Relaxed structures from a DFT study of the gas-phase oxidative addition PtCl2(CO)2 + SiH2Cl2 → PtH(SiHCl2)Cl2(CO)2

They can include metastable forms and fragments. Learned potentials proposed many of the starting structures.

A free molecule (2 C, 4 Cl, 2 H, 2 O, 1 Pt and 1 Si atoms, singlet), relaxed in ωB97X-D3(BJ):
12
pbc="F F F"
Pt -0.474 -0.247 0.074
C 0.661 -1.721 -0.378
O 1.324 -2.591 -0.649
C -2.461 -1.257 -0.115
O -3.524 -1.594 -0.244
Cl -1.589 1.651 0.77
Cl -0.574 0.387 -2.239
Cl 2.942 0.451 -0.651
Si 1.277 1.29 0.201
H 0.97 2.531 -0.506
Cl 1.75 1.667 2.145
H -0.301 -0.566 1.592
